Relaxed surfaces of Al2SiZnGaN5 (P21)

Miller indices refer to the conventional cell with roughly a = 6.3 Å, b = 5.0 Å, c = 13.4 Å, beta = 96.7°. A slab's termination, or an adsorbate's site, needn't be the most stable one. Unless it was free, the lattice is the bulk crystal's, which may come from another functional.

A (001) slab (8 Al, 4 Ga, 20 N, 4 Si and 4 Zn atoms), relaxed in r2SCAN with the first 16 atoms held:
40
Lattice="5.0475 0 0 0 6.2566 0 0 0 25.5485" pbc="T T F"
N 0.768 1.537 10.511
Si 2.513 1.565 10.581
N 0.478 4.72 10.744
Zn 2.527 4.698 10.659
N 2.999 1.568 12.265
Zn 0.011 1.563 12.388
Si 0.007 4.693 12.436
N 3.304 4.691 12.552
Al 2.542 0.006 13.252
Al 2.54 3.124 13.255
N 0.646 3.296 13.271
N 0.648 6.086 13.276
N 3.172 0.17 15.025
N 3.17 2.961 15.031
Al 0.016 3.133 15.046
Al 0.018 6.25 15.049
N 3.082 1.594 6.983
N 3.154 4.657 7.134
Ga 4.868 1.563 7.27
Al 4.901 4.684 7.287
Ga 2.527 0.012 7.849
Al 2.521 3.11 7.85
N 0.641 3.156 7.888
N 0.581 6.217 7.955
N 3.076 2.983 9.727
Al 5.026 0.012 9.795
N 3.153 0.155 9.78
Ga 5.013 3.116 9.788
N 0.781 1.564 15.725
Si 2.509 1.564 15.823
Zn 2.507 4.694 15.863
N 0.448 4.691 16.024
N 3.024 1.54 17.537
Zn 5.042 1.543 17.783
Si 0.029 4.698 17.791
N 3.312 4.724 17.86
Ga 2.368 3.162 18.287
Al 2.386 6.235 18.267
N 0.578 3.251 18.516
N 0.649 6.109 18.505

A (10-3) slab (24 Al, 12 Ga, 60 N, 12 Si and 12 Zn atoms), relaxed in r2SCAN:
120
Lattice="5.0475 0 0 0 21.7918 0 0 0 25.2163" pbc="T T F"
N 3.05 8.628 7.025
Zn 4.939 8.39 7.107
N 0.62 6.621 7.288
Ga 2.418 6.933 7.399
N 3.056 16.736 7.425
Zn 4.951 16.529 7.451
N 0.684 14.784 7.668
N 3.139 3.114 7.756
Al 2.433 15.096 7.782
Ga 4.956 3.04 7.915
N 0.664 1.353 8.014
Al 2.429 1.528 8.12
N 3.198 11.232 8.214
Si 2.572 9.634 8.326
N 0.802 9.667 8.45
Al 4.976 11.257 8.354
N 3.18 19.42 8.495
Si 2.554 17.813 8.646
N 3.321 5.94 8.748
N 0.79 17.86 8.702
Al 4.955 19.437 8.669
Si 0.02 6.006 8.765
N 0.665 4.396 9.02
Al 2.546 4.282 9.052
N 3.315 14.105 9.061
Si 0.021 14.185 9.116
Al 2.55 12.439 9.448
N 0.662 12.572 9.374
N 3.167 0.643 9.554
Al 0.001 0.651 9.582
Ga 2.522 20.632 9.825
N 0.58 20.677 9.805
N 3.174 9.019 9.901
Al 0.022 8.838 10.005
N 0.483 7.014 10.163
Zn 2.55 7.107 10.265
N 3.087 17.214 10.267
Ga 5.041 17.06 10.352
N 0.476 15.187 10.525
Zn 2.533 15.281 10.589
Zn 0.013 3.593 10.805
N 3.007 3.669 10.834
Ga 2.522 1.785 11.041
N 0.571 1.647 11.112
Zn 0.004 11.744 11.169
N 2.999 11.826 11.22
Al 2.55 9.981 11.388
N 0.651 9.836 11.491
N 3.085 19.983 11.601
Ga 5.027 20.009 11.563
N 0.628 18.19 11.826
Al 2.516 18.207 11.754
Al 0.024 6.405 11.893
N 3.177 6.289 12.022
Si 2.536 4.673 12.198
Al 0 14.58 12.246
N 0.785 4.733 12.298
N 3.164 14.462 12.325
N 3.296 1.001 12.617
Si 2.517 12.848 12.554
N 0.772 12.918 12.599
Si 5.041 1.071 12.662
N 3.309 9.186 12.918
N 0.64 21.248 12.891
Si 0.013 9.246 13.018
Al 2.523 21.131 12.97
N 0.653 7.63 13.194
Al 2.548 7.514 13.323
N 3.152 17.521 13.391
Al 5.04 17.503 13.462
N 0.561 15.728 13.615
N 3.174 4.083 13.725
Ga 2.503 15.701 13.653
Al 0.026 3.937 13.829
N 0.475 2.093 13.996
Zn 2.528 2.175 14.048
N 3.095 12.271 14.105
Ga 5.046 12.133 14.175
N 0.483 10.25 14.382
Zn 2.537 10.325 14.411
Zn 0.009 20.429 14.628
N 3 20.523 14.691
N 0.564 18.497 14.95
Ga 2.517 18.65 14.864
Zn 0.027 6.812 14.951
N 3.006 6.905 15.054
Al 2.545 5.081 15.211
N 0.65 4.9 15.315
N 3.104 15.033 15.411
Ga 5.046 15.079 15.391
Al 2.525 13.268 15.635
N 0.644 13.276 15.663
N 3.186 1.347 15.842
Al 0.026 1.48 15.769
Si 2.545 21.526 16.1
N 3.189 9.523 16.196
Al 0.022 9.637 16.164
N 0.791 21.606 16.155
Si 2.544 7.912 16.451
N 0.797 7.979 16.469
Al 2.432 16.273 16.547
N 3.314 17.851 16.514
Si 0.03 17.898 16.571
N 0.656 16.291 16.721
N 3.326 4.251 16.767
Al 2.453 2.662 16.862
Si 0.049 4.285 16.891
N 0.674 2.687 17.002
Al 4.952 12.391 17.097
N 3.188 12.566 17.202
Ga 2.432 10.879 17.302
Al 4.956 20.614 17.434
N 0.615 10.804 17.46
N 3.208 20.927 17.549
Ga 4.942 6.986 17.817
N 0.532 18.974 17.791
Zn 2.427 19.181 17.765
N 3.144 7.298 17.929
Zn 2.415 5.529 18.109
N 0.526 5.291 18.191

A (102) slab (24 Al, 12 Ga, 60 N, 12 Si and 12 Zn atoms), relaxed in r2SCAN with the first 44 atoms held:
120
Lattice="5.0475 0 0 0 19.393 0 0 0 26.8723" pbc="T T F"
Ga 5.031 6.029 11.268
N 3.085 6.111 11.286
Zn 2.535 12.509 11.278
N 0.475 12.42 11.364
Al 0.018 14.233 11.723
Zn 2.527 1.274 11.779
N 3.172 14.378 11.828
N 0.478 1.232 11.856
Ga 2.52 9.549 12.133
Al 5.045 3.027 12.209
N 0.569 9.645 12.234
N 3.162 3.131 12.313
Si 5.037 11.264 12.587
Al 2.54 17.738 12.578
N 3.292 11.235 12.657
N 0.646 17.852 12.708
Al 2.512 6.537 13.015
N 0.629 6.613 13.012
Si 0.007 0.047 13.064
N 3.304 19.359 13.147
N 0.78 14.89 13.314
N 3.153 8.243 13.449
Al 5.035 8.319 13.446
Si 2.531 14.81 13.396
N 0.768 3.621 13.804
N 3.17 16.397 13.753
Si 2.513 3.592 13.874
Al 0.016 16.511 13.883
N 0.638 11.725 14.148
N 3.093 5.211 14.227
Ga 5.044 5.307 14.328
Al 2.522 11.829 14.252
N 0.648 0.479 14.633
N 3.002 13.624 14.605
Al 2.542 0.623 14.737
Zn 0.004 13.582 14.682
N 2.999 2.436 15.097
Zn 0.011 2.347 15.182
N 0.561 8.745 15.175
Ga 2.508 8.828 15.193
N 3.085 10.648 15.594
Ga 5.031 10.565 15.577
Zn 2.535 17.046 15.587
N 0.475 16.957 15.672
N 0.522 7.905 7.093
Zn 2.418 8.119 7.14
N 3.205 9.835 7.525
Al 4.953 9.505 7.618
N 0.525 16.077 7.557
Zn 2.423 16.287 7.637
N 0.585 5.108 7.938
N 3.204 18.012 8.003
Ga 2.406 5.086 8.102
Al 4.95 17.674 8.078
Si 0.026 6.722 8.217
N 3.306 6.706 8.313
N 0.672 13.323 8.425
Al 2.452 13.281 8.554
N 0.647 2.082 8.743
Si 0.052 14.905 8.704
N 3.324 14.853 8.816
Al 2.396 2.036 8.949
Si 2.542 10.284 9.028
N 0.789 10.375 8.986
Al 0.012 3.748 9.076
N 3.174 3.692 9.124
N 3.186 11.866 9.437
Al 0.028 11.995 9.534
N 0.789 18.495 9.459
Si 2.539 18.458 9.508
N 0.629 7.189 9.848
N 3.12 0.675 9.915
Ga 0.016 0.791 9.963
Al 2.516 7.323 9.959
N 2.998 9.11 10.296
N 0.646 15.339 10.339
Zn 0.008 9.043 10.393
Al 2.54 15.516 10.451
N 2.999 17.317 10.793
N 0.549 4.213 10.863
Ga 2.485 4.3 10.931
Zn 0.021 17.209 10.884
Al 0.003 18.752 16.001
Zn 2.533 5.815 16.071
N 3.164 18.911 16.111
N 0.474 5.748 16.165
Ga 2.524 14.102 16.434
Al 5.043 7.538 16.505
N 0.566 14.167 16.549
N 3.154 7.672 16.616
Al 2.551 2.857 16.928
Si 5.03 15.789 16.888
N 0.661 2.991 17.022
N 3.287 15.771 16.988
N 0.644 11.154 17.322
Si 0.019 4.573 17.433
Al 2.524 11.067 17.357
N 3.313 4.479 17.475
N 0.795 0.007 17.634
Si 2.571 19.321 17.75
N 3.158 12.772 17.766
Al 5.037 12.842 17.808
Al 4.968 1.581 17.905
N 3.189 1.52 18.027
Si 2.553 8.134 18.249
N 0.785 8.152 18.156
Ga 4.944 9.78 18.383
N 3.114 9.752 18.526
N 0.652 16.25 18.477
Al 2.536 16.414 18.663
Al 2.431 5.349 18.845
Zn 4.928 18.044 18.792
N 0.682 5.021 18.936
N 3.029 18.154 18.886
Zn 4.946 6.737 19.325
N 3.05 6.949 19.37
Ga 2.39 13.567 19.355
N 0.585 13.274 19.511
Ga 4.898 14.966 19.693
N 3.1 15.171 19.951

A (10-2) slab (24 Al, 12 Ga, 60 N, 12 Si and 12 Zn atoms), relaxed in r2SCAN:
120
Lattice="5.0475 0 0 0 17.2784 0 0 0 28.63" pbc="T T F"
N 3.056 4.391 7.086
Zn 4.951 4.197 7.159
N 3.181 7.246 7.52
Al 4.951 7.302 7.68
N 0.685 2.548 7.772
Al 2.434 2.879 7.815
N 3.162 10.483 7.869
Si 2.556 5.72 8.032
N 0.791 5.78 8.079
Al 4.901 10.439 8.193
N 0.594 8.79 8.463
Ga 2.545 8.797 8.46
N 3.033 13.661 8.549
Zn 4.928 13.554 8.686
Ga 2.546 11.898 8.987
N 3.191 16.477 9.108
N 0.599 11.776 9.201
Al 4.968 16.552 9.234
N 3.316 2.196 9.282
Si 0.021 2.29 9.318
Si 2.572 14.933 9.572
N 3.09 5.488 9.742
N 0.798 15.018 9.685
N 0.661 0.776 9.933
Ga 5.04 5.362 9.86
Al 2.549 0.661 10.033
N 3.089 8.492 10.398
Ga 5.026 8.498 10.388
N 0.477 3.582 10.465
Zn 2.536 3.691 10.515
N 3.305 11.466 10.805
Si 5.035 11.537 10.86
N 0.635 6.797 11.038
Al 2.524 6.803 10.954
N 3.173 14.721 11.246
N 0.652 10.006 11.394
Al 0.013 14.58 11.387
Al 2.542 9.92 11.482
Zn 0.003 0.388 11.871
N 2.998 0.471 11.9
N 0.492 12.833 11.916
Zn 2.556 12.928 11.966
Al 0 3.38 12.278
N 3.165 3.287 12.393
Al 2.55 15.991 12.473
N 0.652 15.876 12.602
N 3.155 6.491 12.701
Al 5.038 6.495 12.785
N 0.772 1.844 13.006
Si 2.517 1.766 12.97
Zn 0.009 9.616 13.293
N 3.009 9.696 13.315
N 0.564 4.808 13.35
Ga 2.511 4.802 13.433
Al 0.026 12.614 13.75
Ga 2.525 7.899 13.901
N 3.18 12.523 13.892
N 0.574 7.801 14.016
N 3.312 15.55 14.138
Si 0.014 15.631 14.217
Si 2.538 10.986 14.413
N 0.788 11.066 14.492
N 3.098 1.537 14.614
Ga 0.001 1.439 14.729
N 0.657 14.094 14.738
Al 2.55 14.003 14.88
Ga 5.035 4.536 15.197
N 3.088 4.53 15.28
N 0.486 16.921 15.315
Zn 2.533 17 15.337
N 3.296 7.494 15.624
Si 5.041 7.572 15.66
Al 2.514 2.844 15.845
N 0.632 2.848 15.929
N 3.176 10.741 16.028
N 0.641 6.051 16.237
Al 0.026 10.625 16.157
Al 2.524 5.959 16.352
N 0.475 8.868 16.73
Zn 0.032 13.689 16.664
N 3.016 13.784 16.714
Zn 2.527 8.95 16.759
Al 0.018 16.697 17.148
Al 2.537 12.036 17.243
N 3.176 16.61 17.236
N 0.649 11.896 17.384
N 3.158 2.542 17.592
Al 0 2.535 17.676
Si 2.512 15.079 17.77
N 0.782 15.151 17.825
Zn 0.012 5.648 18.115
N 0.565 0.846 18.232
Ga 2.502 0.84 18.242
N 3.001 5.756 18.165
Al 0.026 8.677 18.597
N 3.185 8.562 18.697
Ga 2.517 3.976 18.77
N 0.566 3.85 18.888
N 3.322 11.598 18.945
Si 0.048 11.684 19.058
Si 2.545 7.048 19.312
N 0.792 7.142 19.348
Al 2.444 10.065 19.396
N 3.123 14.84 19.429
N 0.667 10.14 19.522
Ga 0.023 14.719 19.643
Zn 2.404 13.063 19.944
N 0.51 12.956 20.081
Ga 0.021 0.541 20.17
N 3.117 0.549 20.167
Al 2.378 16.178 20.437
Si 0.032 3.618 20.598
N 3.315 3.559 20.551
Al 4.957 6.459 20.815
N 0.638 16.134 20.761
Al 2.427 2.037 20.95
N 3.208 6.79 20.858
N 0.657 2.092 21.11
N 0.532 4.947 21.544
Zn 2.427 5.141 21.471

A (100) slab (16 Al, 8 Ga, 40 N, 8 Si and 8 Zn atoms), relaxed in r2SCAN with the first 31 atoms held:
80
Lattice="5.0475 0 0 0 13.4438 0 0 0 25.9601" pbc="T T F"
Al 2.522 9.085 10.682
Ga 5.031 7.266 10.889
N 3.085 7.318 10.956
Si 2.513 3.726 11.328
N 0.768 3.793 11.292
Zn 0.011 1.931 11.534
N 2.999 2.054 11.525
Si 2.531 11.921 11.936
N 0.78 12.036 11.924
Zn 0.004 10.155 12.136
N 3.002 10.236 12.104
N 3.093 4.742 12.636
Al 2.512 6.537 12.556
N 0.629 6.597 12.603
Ga 5.044 4.751 12.775
Al 2.54 1.249 13.185
N 3.17 12.911 13.228
N 0.646 1.254 13.357
Al 0.016 12.915 13.4
Ga 2.52 9.414 13.81
N 0.569 9.423 13.949
N 3.153 7.568 13.982
Al 5.035 7.628 14.029
Zn 2.527 4.01 14.449
N 0.478 3.928 14.481
Si 0.007 2.244 14.649
N 3.304 2.129 14.661
N 0.475 12.111 15.059
Zn 2.535 12.234 15.051
N 3.292 10.372 15.292
Si 5.037 10.439 15.257
N 3.184 12.166 6.987
Al 2.453 0.322 7.208
N 0.669 0.518 7.153
Al 4.908 12.347 7.355
N 3.156 6.809 7.737
N 0.584 8.702 7.717
Ga 2.424 8.506 7.806
Al 4.913 7.044 7.973
N 0.505 3.199 8.287
N 3.309 1.434 8.427
Si 0.038 1.572 8.391
Zn 2.412 3.205 8.411
Zn 2.533 11.483 8.748
N 0.48 11.385 8.838
Si 5.045 9.725 9.007
N 3.294 9.639 9.053
N 0.57 6.115 9.385
Ga 2.517 6.138 9.442
Al 0.008 4.322 9.633
N 3.176 4.372 9.836
N 0.638 0.834 9.917
Al 2.533 0.879 10.105
Al 0.016 12.556 10.296
N 0.634 9.077 10.522
N 3.169 12.58 10.45
N 0.558 6.858 15.642
Ga 2.508 6.891 15.682
Al 5.04 5.087 15.89
N 0.664 1.577 16.124
N 3.152 5.111 16.055
Al 2.544 1.655 16.351
Al 0.031 13.305 16.518
N 3.201 13.36 16.698
N 0.649 9.799 16.756
Al 2.53 9.793 16.939
N 3.097 8.039 17.198
Ga 5.042 8.03 17.151
N 0.778 4.496 17.549
Zn 4.946 2.716 17.573
Si 2.546 4.393 17.59
N 3.043 2.788 17.688
Si 2.4 12.409 17.865
N 0.803 12.733 18.086
Zn 4.956 11.027 18.211
N 3.046 10.944 18.296
Al 2.39 7.099 18.602
Ga 4.945 5.658 18.767
N 0.638 7.353 18.844
N 3.115 5.461 18.864

A (101) slab (16 Al, 8 Ga, 40 N, 8 Si and 8 Zn atoms), relaxed in r2SCAN:
80
Lattice="5.0475 0 0 0 15.4683 0 0 0 25.669" pbc="T T F"
N 0.531 9.904 7.041
N 0.6 6.969 7.059
Ga 2.433 6.837 7.235
Zn 2.429 10.083 7.157
Si 0.028 8.457 7.782
N 3.169 5.255 7.857
N 3.308 8.397 7.864
Al 4.923 5.578 7.976
Al 4.959 11.286 8.006
N 3.211 11.625 8.016
N 0.637 8.432 9.481
N 0.579 5.284 9.64
Al 2.531 8.527 9.63
Si 2.55 11.637 9.586
N 0.795 11.737 9.564
Ga 2.523 5.324 9.679
N 0.516 2.175 9.831
Zn 2.421 2.245 9.942
N 0.674 14.741 9.885
Al 2.453 14.641 10.007
N 3.188 13.035 10.435
Zn 0.017 10.06 10.544
N 3.004 10.15 10.469
Al 0.029 13.138 10.541
Si 0.055 0.726 10.582
Al 0.014 3.757 10.585
Ga 5.044 6.947 10.562
N 3.091 7.006 10.579
N 3.328 0.624 10.675
N 3.185 3.877 10.774
N 0.655 0.675 12.276
N 0.778 3.953 12.314
Al 2.548 0.802 12.438
Si 2.519 3.896 12.404
Al 2.522 6.944 12.365
N 0.64 7.017 12.394
Ga 2.531 10.068 12.363
N 0.482 13.02 12.411
Zn 2.544 13.12 12.429
N 0.58 10.121 12.485
Zn 0.02 2.348 13.24
N 3.104 5.348 13.184
Al 0.024 14.667 13.231
N 3.006 2.449 13.258
Ga 0.007 5.4 13.306
N 3.163 8.451 13.275
Al 5.046 8.524 13.304
Si 5.043 11.572 13.265
N 3.302 11.515 13.355
N 3.178 14.794 13.393
N 0.662 11.591 14.895
N 0.805 14.844 14.994
Al 2.553 2.331 15.128
Zn 2.541 5.409 15.125
N 0.568 8.462 15.09
Ga 2.521 8.521 15.107
Al 2.538 11.711 15.084
Si 2.579 14.742 15.087
N 0.665 2.433 15.234
N 0.48 5.318 15.2
Al 4.976 0.828 15.662
Zn 4.945 13.223 15.727
N 3.197 0.728 15.784
N 3.039 13.293 15.838
Al 0.007 6.941 16.039
Ga 5.047 10.144 15.99
N 3.103 10.185 16.029
N 3.319 3.732 16.105
Si 0.026 3.831 16.083
N 3.161 7.036 16.188
N 0.687 3.843 17.653
Al 2.436 4.183 17.663
Al 2.399 9.89 17.693
N 0.784 7.072 17.805
N 0.645 10.214 17.812
Si 2.551 7.011 17.887
Ga 4.957 8.632 18.434
Zn 4.953 5.385 18.512
N 3.054 5.564 18.628
N 3.124 8.499 18.61

A (10-1) slab (16 Al, 8 Ga, 40 N, 8 Si and 8 Zn atoms), relaxed in r2SCAN with the first 28 atoms held:
80
Lattice="5.0475 0 0 0 14.1596 0 0 0 25.8533" pbc="T T F"
N 3.292 9.158 11.156
Si 5.037 9.234 11.153
Al 2.54 13.966 11.159
N 0.646 13.894 11.316
Ga 5.031 6.219 11.737
N 0.475 10.822 11.71
N 3.085 6.237 11.82
Zn 2.535 10.937 11.756
N 3.093 3.185 12.199
N 0.638 7.997 12.212
Ga 5.044 3.132 12.328
Al 2.522 7.945 12.349
Si 0.007 0.057 12.911
Al 2.512 4.833 12.914
N 3.304 14.108 12.871
N 0.629 4.866 12.983
N 0.478 1.644 13.499
Zn 2.527 1.732 13.506
Al 0.018 11.234 13.511
N 3.172 11.198 13.686
N 0.648 12.961 13.946
Zn 0.004 8.268 14.125
N 3.002 8.356 14.132
Al 2.542 12.925 14.12
N 3.153 5.133 14.649
Al 5.035 5.167 14.717
Si 2.531 9.943 14.721
N 0.78 10.051 14.761
N 3.319 2.058 7.023
Si 4.91 2.247 7.354
N 0.53 3.732 7.636
Zn 2.44 3.643 7.691
N 3.182 13.259 7.807
N 0.68 0.848 7.918
Al 4.953 13.361 7.878
Al 2.556 0.798 8.118
N 3.024 10.435 8.268
Zn 4.918 10.379 8.424
N 3.157 7.218 8.732
Si 2.562 11.981 8.79
N 0.787 12.107 8.858
Al 4.904 7.284 9.034
Ga 2.545 8.936 9.301
Al 0 4.182 9.353
N 3.172 4.1 9.525
N 0.593 8.895 9.516
N 0.585 5.859 9.9
Ga 2.53 5.9 9.936
N 2.98 1.258 9.997
Zn 5.031 1.173 10.054
N 3.159 12.359 10.433
N 0.764 2.938 10.569
Si 2.516 2.854 10.569
Al 5.044 12.266 10.608
Al 5.046 2.056 15.268
Ga 2.496 6.878 15.27
N 3.158 1.993 15.422
N 0.556 6.792 15.42
N 0.547 3.758 15.839
Ga 2.491 3.759 15.849
N 3.019 13.345 15.91
Zn 0.017 13.156 15.953
N 3.19 10.285 16.333
Si 2.515 0.737 16.487
N 0.771 0.836 16.476
Al 0.041 10.23 16.576
Al 2.372 11.873 16.842
N 3.302 7.086 17.079
Si 0.02 7.191 17.092
N 0.653 11.827 17.221
Zn 2.4 8.834 17.433
N 0.508 8.735 17.533
N 3.093 4.131 17.786
Ga 5.046 4.175 17.755
Al 2.41 5.808 17.99
N 3.108 1.076 18.094
Ga 4.948 1.281 18.093
N 0.64 5.921 18.115
Al 2.369 2.652 18.603
N 0.621 2.768 18.934

A (10-4) slab (32 Al, 16 Ga, 80 N, 16 Si and 16 Zn atoms), relaxed in r2SCAN with the first 60 atoms held:
160
Lattice="5.0475 0 0 0 27.0094 0 0 0 26.3782" pbc="T T F"
N 0.475 16.563 11.531
N 0.648 22.152 11.528
N 3.304 23.722 11.468
Si 2.513 0.405 11.635
N 3.162 2.033 11.646
Al 5.045 2.162 11.576
Al 2.512 5.812 11.609
Ga 5.031 7.631 11.628
Zn 2.535 16.619 11.641
Al 0.016 18.405 11.623
N 3.17 18.562 11.551
Al 2.542 22.01 11.636
Si 0.007 23.778 11.569
N 0.768 0.464 11.683
N 0.629 5.792 11.682
N 3.085 7.59 11.702
N 0.569 11.097 11.716
Ga 2.52 11.221 11.653
Zn 0.004 13.051 11.681
N 3.002 13.113 11.744
N 0.561 3.104 13.095
N 3.153 4.902 13.116
N 3.292 10.231 13.115
N 0.478 24.591 13.054
Zn 2.527 24.653 13.116
Ga 5.044 26.483 13.144
N 3.093 26.607 13.081
Ga 2.508 3.064 13.169
Al 5.035 4.883 13.189
Al 2.522 8.533 13.221
N 0.638 8.662 13.152
Si 5.037 10.29 13.163
Si 2.531 13.926 13.229
Al 0.018 15.694 13.162
N 0.646 19.142 13.246
Al 2.54 19.298 13.175
Zn 0.011 21.084 13.157
N 0.78 13.982 13.33
N 3.172 15.552 13.27
N 2.999 21.14 13.267
N 0.475 11.125 14.624
N 3.17 13.124 14.645
N 0.648 16.713 14.621
N 3.304 18.284 14.561
Al 2.512 0.374 14.702
Ga 5.031 2.192 14.722
Ga 2.52 5.783 14.747
Zn 2.535 11.181 14.734
Al 0.016 12.967 14.716
Al 2.542 16.571 14.729
Si 0.007 18.34 14.663
Si 2.513 21.976 14.728
N 3.162 23.604 14.739
Al 5.045 23.733 14.67
N 0.629 0.354 14.776
N 3.085 2.152 14.796
N 0.569 5.658 14.81
Zn 0.004 7.613 14.775
N 3.002 7.675 14.837
N 0.768 22.035 14.776
N 0.675 3.015 7.06
Zn 4.948 4.785 7.106
N 3.053 4.987 7.101
N 0.796 24.83 7.143
N 3.182 26.419 7.082
Al 2.42 3.324 7.227
Al 4.972 26.397 7.253
Si 2.429 24.957 7.357
N 3.308 2.146 8.338
N 0.643 0.577 8.42
Si 0.013 2.224 8.41
N 3.183 23.932 8.447
Al 2.529 0.481 8.521
N 0.788 5.91 8.531
Si 2.553 5.877 8.47
N 3.182 7.482 8.545
N 0.5 21.963 8.465
Al 0.037 23.678 8.487
N 0.664 11.253 8.605
N 3.141 13.028 8.613
N 0.612 16.576 8.629
Al 4.957 7.486 8.707
Al 2.428 11.409 8.735
Zn 4.954 18.381 8.711
N 3.049 18.598 8.661
Zn 2.387 21.986 8.654
Ga 4.958 12.943 8.753
Ga 2.413 16.864 8.78
N 0.47 3 9.948
N 3.084 5.044 9.982
N 0.585 8.55 10.002
Ga 2.527 8.495 10.041
N 3.169 10.313 10.018
N 0.663 14.123 10.042
N 3.316 15.685 9.981
Si 0.017 15.761 10.008
Al 0.028 21.118 10.002
Zn 2.529 3.101 10.056
Ga 5.04 4.892 10.061
Al 0.003 10.335 10.054
Al 2.545 14 10.065
Si 2.543 19.371 10.104
N 0.629 24.592 10.134
Al 2.522 24.719 10.119
Zn 5.046 26.503 10.111
N 2.985 26.579 10.15
N 0.792 19.418 10.238
N 3.186 21.002 10.185
N 0.653 3.216 16.241
N 3.306 4.789 16.217
Zn 0.022 15.643 16.235
N 0.478 19.135 16.168
Zn 2.533 19.195 16.199
Ga 5.04 21.014 16.205
N 3.09 21.183 16.185
Ga 2.503 24.646 16.225
N 0.551 24.674 16.213
N 3.141 26.46 16.232
Si 0.006 4.854 16.296
Al 0.031 10.25 16.295
N 0.643 13.705 16.332
Al 2.54 13.892 16.257
Al 5.02 26.462 16.252
Al 2.533 3.095 16.371
N 0.793 8.547 16.448
Si 2.548 8.46 16.379
N 3.19 10.101 16.363
N 3.001 15.724 16.358
Al 4.957 7.375 17.575
Al 2.455 11.258 17.558
Zn 4.907 2.198 17.737
N 0.533 5.698 17.681
Zn 2.442 5.878 17.676
N 3.206 7.662 17.728
N 0.675 11.274 17.69
N 3.323 12.852 17.681
Si 0.047 12.869 17.803
Al 0.016 18.261 17.837
Al 2.517 21.926 17.843
Ga 5.021 23.707 17.817
N 0.579 0.248 17.928
Ga 2.538 0.49 17.905
N 3.021 2.246 17.903
Si 2.538 16.517 17.881
N 0.792 16.584 17.909
N 3.183 18.153 17.856
N 0.635 21.929 17.873
N 3.083 23.721 17.896
Ga 4.936 15.408 19.102
Ga 2.424 19.321 19.146
Si 4.922 26.228 19.062
N 0.524 13.681 19.235
Zn 2.414 13.926 19.185
Al 4.936 20.841 19.162
Al 2.425 24.823 19.175
N 3.139 15.708 19.26
N 0.608 19.229 19.294
N 3.175 21.014 19.296
N 0.642 24.776 19.37
N 3.306 26.373 19.358
